Relaxed structures from a DFT study of the reaction BCl3(g) → BCl2* + Cl* (dissociative adsorption) at the two atoms of one dimer (bare Si and bare Si) on otherwise Cl-covered Si(001)-2×1

They can include metastable forms, forms that only their symmetry keeps from distorting, and reference structures, such as a clean host or a free molecule. Many lattices were held, and may come from another functional. Learned potentials proposed many of the starting structures, and made any amorphous part.

A slab (1 B, 17 Cl, 32 H and 112 Si atoms), relaxed in r2SCAN+rVV10 with the first 64 atoms held:
162
Lattice="15.3748 0 0 0 15.3748 0 0 0 25" pbc="T T F"
H 1.922 0.789 6
H 5.766 0.789 6
H 9.609 0.789 6
H 13.453 0.789 6
H 1.922 3.055 6
H 5.766 3.055 6
H 9.609 3.055 6
H 13.453 3.055 6
H 1.922 4.633 6
H 5.766 4.633 6
H 9.609 4.633 6
H 13.453 4.633 6
H 1.922 6.899 6
H 5.766 6.899 6
H 9.609 6.899 6
H 13.453 6.899 6
H 1.922 8.476 6
H 5.766 8.476 6
H 9.609 8.476 6
H 13.453 8.476 6
H 1.922 10.742 6
H 5.766 10.742 6
H 9.609 10.742 6
H 13.453 10.742 6
H 1.922 12.32 6
H 5.766 12.32 6
H 9.609 12.32 6
H 13.453 12.32 6
H 1.922 14.586 6
H 5.766 14.586 6
H 9.609 14.586 6
H 13.453 14.586 6
Si 1.922 1.922 6.968
Si 5.766 1.922 6.968
Si 9.609 1.922 6.968
Si 13.453 1.922 6.968
Si 1.922 5.766 6.968
Si 5.766 5.766 6.968
Si 9.609 5.766 6.968
Si 13.453 5.766 6.968
Si 1.922 9.609 6.968
Si 5.766 9.609 6.968
Si 9.609 9.609 6.968
Si 13.453 9.609 6.968
Si 1.922 13.453 6.968
Si 5.766 13.453 6.968
Si 9.609 13.453 6.968
Si 13.453 13.453 6.968
Si 0 1.922 8.327
Si 3.844 1.922 8.327
Si 7.687 1.922 8.327
Si 11.531 1.922 8.327
Si 0 5.766 8.327
Si 3.844 5.766 8.327
Si 7.687 5.766 8.327
Si 11.531 5.766 8.327
Si 0 9.609 8.327
Si 3.844 9.609 8.327
Si 7.687 9.609 8.327
Si 11.531 9.609 8.327
Si 0 13.453 8.327
Si 3.844 13.453 8.327
Si 7.687 13.453 8.327
Si 11.531 13.453 8.327
Si 3.877 0 9.684
Si 7.66 0 9.683
Si 11.563 0 9.682
Si 15.346 0 9.681
Si 3.873 3.844 9.683
Si 7.651 3.841 9.676
Si 11.561 3.843 9.68
Si 15.337 3.846 9.686
Si 3.875 7.687 9.684
Si 7.666 7.687 9.686
Si 11.563 7.687 9.685
Si 15.341 7.687 9.683
Si 3.873 11.531 9.683
Si 7.651 11.534 9.675
Si 11.562 11.532 9.679
Si 15.339 11.529 9.685
Si 9.601 3.833 10.944
Si 9.602 11.543 10.941
Si 1.923 0 10.959
Si 9.612 0 10.962
Si 1.918 3.844 10.958
Si 1.921 7.687 10.958
Si 9.616 7.686 10.974
Si 1.92 11.531 10.959
Si 5.77 -0.001 11.118
Si 13.455 0.001 11.112
Si 5.766 3.843 11.116
Si 13.445 3.853 11.126
Si 5.773 7.687 11.114
Si 13.453 7.687 11.122
Si 5.766 11.533 11.115
Si 13.446 11.524 11.123
Si 1.922 1.922 12.279
Si 9.615 1.923 12.277
Si 9.638 5.744 12.279
Si 1.918 5.765 12.278
Si 1.919 9.608 12.278
Si 9.639 9.631 12.272
Si 1.923 13.452 12.279
Si 9.614 13.451 12.277
Si 5.768 1.922 12.514
Si 13.453 1.923 12.509
Si 5.766 5.768 12.513
Si 13.431 5.774 12.533
Si 5.767 9.607 12.511
Si 13.434 9.602 12.528
Si 5.77 13.451 12.517
Si 13.455 13.454 12.506
Si 0.093 1.922 13.759
Si 3.751 1.922 13.759
Si 7.788 1.92 13.758
Si 11.442 1.929 13.761
Si 7.783 5.726 13.768
Si 0.088 5.767 13.758
Si 3.748 5.765 13.759
Si 11.418 5.824 13.805
Si 0.088 9.606 13.758
Si 3.749 9.61 13.759
Si 11.42 9.555 13.794
Si 7.786 9.65 13.761
Si 7.789 13.45 13.764
Si 0.093 13.452 13.759
Si 3.752 13.453 13.76
Si 11.445 13.453 13.755
Si 8.764 7.69 14.548
Si 0.712 -0.001 14.97
Si 3.132 0 14.971
Si 8.407 -0.001 14.97
Si 10.825 0.002 14.966
Si 0.709 3.846 14.97
Si 3.128 3.842 14.97
Si 8.435 3.822 14.984
Si 10.854 3.86 14.978
Si 0.711 7.686 14.971
Si 3.132 7.687 14.969
Si 0.709 11.528 14.97
Si 3.128 11.532 14.97
Si 8.446 11.545 14.986
Si 10.864 11.52 14.965
Si 10.968 7.695 15.208
Cl 3.843 0.002 16.902
Cl 11.523 0.005 16.902
Cl 0.008 3.846 16.905
Cl 3.834 3.84 16.903
Cl 7.675 3.807 16.899
Cl 11.558 3.855 16.912
Cl 3.864 7.685 16.895
Cl 15.37 7.683 16.903
Cl 0.009 11.524 16.904
Cl 3.836 11.529 16.902
Cl 7.718 11.505 16.912
Cl 11.585 11.534 16.893
Cl 0.006 15.37 16.903
Cl 7.708 15.362 16.906
Cl 9.364 6.29 18.713
B 10.441 7.642 18.929
Cl 12.156 7.379 19.043
Cl 9.786 9.247 19.051

A slab (1 B, 17 Cl, 32 H and 112 Si atoms), relaxed in r2SCAN+rVV10 with the first 64 atoms held:
162
Lattice="15.3748 0 0 0 15.3748 0 0 0 25" pbc="T T F"
H 1.922 0.789 6
H 5.766 0.789 6
H 9.609 0.789 6
H 13.453 0.789 6
H 1.922 3.055 6
H 5.766 3.055 6
H 9.609 3.055 6
H 13.453 3.055 6
H 1.922 4.633 6
H 5.766 4.633 6
H 9.609 4.633 6
H 13.453 4.633 6
H 1.922 6.899 6
H 5.766 6.899 6
H 9.609 6.899 6
H 13.453 6.899 6
H 1.922 8.476 6
H 5.766 8.476 6
H 9.609 8.476 6
H 13.453 8.476 6
H 1.922 10.742 6
H 5.766 10.742 6
H 9.609 10.742 6
H 13.453 10.742 6
H 1.922 12.32 6
H 5.766 12.32 6
H 9.609 12.32 6
H 13.453 12.32 6
H 1.922 14.586 6
H 5.766 14.586 6
H 9.609 14.586 6
H 13.453 14.586 6
Si 1.922 1.922 6.968
Si 5.766 1.922 6.968
Si 9.609 1.922 6.968
Si 13.453 1.922 6.968
Si 1.922 5.766 6.968
Si 5.766 5.766 6.968
Si 9.609 5.766 6.968
Si 13.453 5.766 6.968
Si 1.922 9.609 6.968
Si 5.766 9.609 6.968
Si 9.609 9.609 6.968
Si 13.453 9.609 6.968
Si 1.922 13.453 6.968
Si 5.766 13.453 6.968
Si 9.609 13.453 6.968
Si 13.453 13.453 6.968
Si 0 1.922 8.327
Si 3.844 1.922 8.327
Si 7.687 1.922 8.327
Si 11.531 1.922 8.327
Si 0 5.766 8.327
Si 3.844 5.766 8.327
Si 7.687 5.766 8.327
Si 11.531 5.766 8.327
Si 0 9.609 8.327
Si 3.844 9.609 8.327
Si 7.687 9.609 8.327
Si 11.531 9.609 8.327
Si 0 13.453 8.327
Si 3.844 13.453 8.327
Si 7.687 13.453 8.327
Si 11.531 13.453 8.327
Si 3.871 0 9.681
Si 7.65 0 9.677
Si 11.561 0 9.68
Si 15.344 0.001 9.68
Si 3.871 3.844 9.681
Si 7.66 3.844 9.68
Si 11.566 3.844 9.683
Si 15.34 3.846 9.686
Si 3.875 7.688 9.682
Si 7.665 7.686 9.686
Si 11.564 7.687 9.685
Si 15.342 7.687 9.687
Si 3.873 11.532 9.679
Si 7.659 11.531 9.679
Si 11.563 11.53 9.683
Si 15.339 11.529 9.685
Si 9.602 15.372 10.947
Si 1.919 0.004 10.96
Si 1.918 3.85 10.962
Si 9.613 3.842 10.957
Si 1.922 7.691 10.961
Si 9.617 7.681 10.971
Si 1.92 11.536 10.956
Si 9.61 11.525 10.957
Si 5.762 -0.001 11.113
Si 13.454 0.002 11.11
Si 5.766 3.839 11.105
Si 13.451 3.856 11.129
Si 5.768 7.69 11.11
Si 13.451 7.684 11.128
Si 5.767 11.538 11.105
Si 13.448 11.521 11.126
Si 1.917 1.927 12.281
Si 9.601 1.914 12.266
Si 1.919 5.771 12.287
Si 9.634 5.754 12.29
Si 1.925 9.617 12.276
Si 9.618 9.609 12.286
Si 1.92 13.457 12.279
Si 9.598 13.453 12.265
Si 5.759 1.921 12.505
Si 13.451 1.923 12.508
Si 5.771 5.76 12.492
Si 13.445 5.774 12.547
Si 5.775 9.621 12.497
Si 13.444 9.598 12.537
Si 5.765 13.453 12.51
Si 13.454 13.455 12.504
Si 7.773 1.917 13.748
Si 11.429 1.914 13.74
Si 3.766 5.757 13.747
Si 7.784 5.761 13.733
Si 3.766 9.625 13.742
Si 11.43 13.459 13.73
Si 0.088 1.927 13.763
Si 3.747 1.924 13.759
Si 0.098 5.782 13.785
Si 11.431 5.779 13.818
Si 0.102 9.614 13.766
Si 7.783 9.621 13.751
Si 11.421 9.589 13.798
Si 0.091 13.458 13.761
Si 3.75 13.457 13.757
Si 7.78 13.451 13.759
Si 3.187 7.692 14.94
Si 0.71 0.005 14.973
Si 3.13 0.003 14.969
Si 8.395 0.001 14.965
Si 0.711 3.85 14.975
Si 3.131 3.846 14.973
Si 8.382 3.842 14.953
Si 10.795 3.814 14.968
Si 0.782 7.708 14.971
Si 8.359 7.686 14.953
Si 0.716 11.539 14.974
Si 3.136 11.535 14.969
Si 8.411 11.534 14.978
Si 10.832 11.55 14.958
Si 10.814 15.37 14.958
Si 10.777 7.683 15.063
Cl 7.46 7.631 16.806
Cl 0.016 0.004 16.91
Cl 3.835 0.005 16.901
Cl 11.397 3.636 16.928
Cl 3.836 3.847 16.905
Cl 7.676 3.843 16.886
Cl 15.366 3.858 16.906
Cl 3.875 7.695 16.877
Cl 0.018 11.55 16.91
Cl 3.85 11.535 16.898
Cl 7.714 11.524 16.915
Cl 11.626 11.664 16.856
Cl 7.689 15.373 16.897
Cl 11.529 15.355 16.886
B 11.336 7.702 17.006
Cl 0.294 7.793 16.967
Cl 12.649 6.706 17.544
Cl 10.475 8.68 18.154

A slab (1 B, 17 Cl, 32 H and 112 Si atoms), relaxed in r2SCAN+rVV10 with the first 64 atoms held:
162
Lattice="15.3748 0 0 0 15.3748 0 0 0 25" pbc="T T F"
H 1.922 0.789 6
H 5.766 0.789 6
H 9.609 0.789 6
H 13.453 0.789 6
H 1.922 3.055 6
H 5.766 3.055 6
H 9.609 3.055 6
H 13.453 3.055 6
H 1.922 4.633 6
H 5.766 4.633 6
H 9.609 4.633 6
H 13.453 4.633 6
H 1.922 6.899 6
H 5.766 6.899 6
H 9.609 6.899 6
H 13.453 6.899 6
H 1.922 8.476 6
H 5.766 8.476 6
H 9.609 8.476 6
H 13.453 8.476 6
H 1.922 10.742 6
H 5.766 10.742 6
H 9.609 10.742 6
H 13.453 10.742 6
H 1.922 12.32 6
H 5.766 12.32 6
H 9.609 12.32 6
H 13.453 12.32 6
H 1.922 14.586 6
H 5.766 14.586 6
H 9.609 14.586 6
H 13.453 14.586 6
Si 1.922 1.922 6.968
Si 5.766 1.922 6.968
Si 9.609 1.922 6.968
Si 13.453 1.922 6.968
Si 1.922 5.766 6.968
Si 5.766 5.766 6.968
Si 9.609 5.766 6.968
Si 13.453 5.766 6.968
Si 1.922 9.609 6.968
Si 5.766 9.609 6.968
Si 9.609 9.609 6.968
Si 13.453 9.609 6.968
Si 1.922 13.453 6.968
Si 5.766 13.453 6.968
Si 9.609 13.453 6.968
Si 13.453 13.453 6.968
Si 0 1.922 8.327
Si 3.844 1.922 8.327
Si 7.687 1.922 8.327
Si 11.531 1.922 8.327
Si 0 5.766 8.327
Si 3.844 5.766 8.327
Si 7.687 5.766 8.327
Si 11.531 5.766 8.327
Si 0 9.609 8.327
Si 3.844 9.609 8.327
Si 7.687 9.609 8.327
Si 11.531 9.609 8.327
Si 0 13.453 8.327
Si 3.844 13.453 8.327
Si 7.687 13.453 8.327
Si 11.531 13.453 8.327
Si 3.868 0 9.674
Si 7.658 0 9.678
Si 11.576 0 9.668
Si 15.344 0 9.685
Si 3.878 3.848 9.686
Si 7.655 3.844 9.68
Si 11.562 3.847 9.681
Si 15.345 3.843 9.681
Si 3.876 7.687 9.687
Si 7.655 7.687 9.688
Si 11.547 7.687 9.692
Si 15.337 7.687 9.686
Si 3.878 11.527 9.685
Si 7.655 11.531 9.68
Si 11.562 11.528 9.681
Si 15.345 11.532 9.681
Si 9.628 0 10.929
Si 1.923 0 10.961
Si 1.922 3.844 10.96
Si 9.607 3.849 10.954
Si 1.919 7.688 10.959
Si 9.596 7.687 10.987
Si 1.922 11.531 10.959
Si 9.607 11.525 10.954
Si 5.756 0 11.099
Si 13.451 0 11.119
Si 13.455 3.843 11.113
Si 5.771 3.854 11.122
Si 5.767 7.687 11.128
Si 13.441 7.687 11.123
Si 5.771 11.521 11.122
Si 13.455 11.532 11.113
Si 9.631 1.913 12.246
Si 9.631 13.462 12.245
Si 1.925 1.923 12.281
Si 1.917 5.767 12.28
Si 9.584 5.753 12.303
Si 1.917 9.609 12.28
Si 9.584 9.622 12.301
Si 1.925 13.452 12.281
Si 5.756 1.918 12.493
Si 13.447 1.925 12.514
Si 5.781 5.773 12.538
Si 13.445 5.759 12.515
Si 5.781 9.602 12.538
Si 13.445 9.616 12.515
Si 13.447 13.45 12.513
Si 5.756 13.457 12.492
Si 7.792 1.9 13.686
Si 7.792 13.475 13.686
Si 0.091 1.921 13.755
Si 3.753 1.925 13.766
Si 11.43 1.927 13.763
Si 11.423 5.737 13.76
Si 0.089 5.769 13.765
Si 3.749 5.762 13.757
Si 7.785 5.776 13.832
Si 0.089 9.605 13.765
Si 3.749 9.614 13.757
Si 7.786 9.599 13.831
Si 11.423 9.638 13.758
Si 11.43 13.448 13.762
Si 0.091 13.454 13.755
Si 3.753 13.451 13.765
Si 8.397 0 14.937
Si 10.864 7.688 14.937
Si 0.709 0 14.969
Si 3.129 0 14.972
Si 10.811 0 14.959
Si 0.702 3.843 14.967
Si 3.119 3.847 14.976
Si 8.348 3.783 14.952
Si 10.777 3.83 15.001
Si 0.725 7.688 14.982
Si 3.144 7.688 14.961
Si 0.702 11.532 14.966
Si 3.119 11.53 14.976
Si 10.777 11.545 14.999
Si 8.348 11.591 14.951
Si 8.429 7.688 15.083
Cl 7.41 3.463 16.758
Cl 11.772 7.69 16.796
Cl 7.407 11.907 16.756
Cl 3.83 0 16.906
Cl 7.693 -0.001 16.866
Cl 15.371 -0.001 16.899
Cl 11.476 3.822 16.936
Cl 15.363 3.841 16.896
Cl 3.771 3.865 16.927
Cl 0.075 7.688 16.933
Cl 3.92 7.689 16.873
Cl 3.768 11.52 16.927
Cl 15.364 11.534 16.897
Cl 11.48 11.556 16.933
Cl 11.501 15.373 16.898
B 8.432 7.686 17.103
Cl 8.589 6.197 17.977
Cl 8.579 9.173 17.983
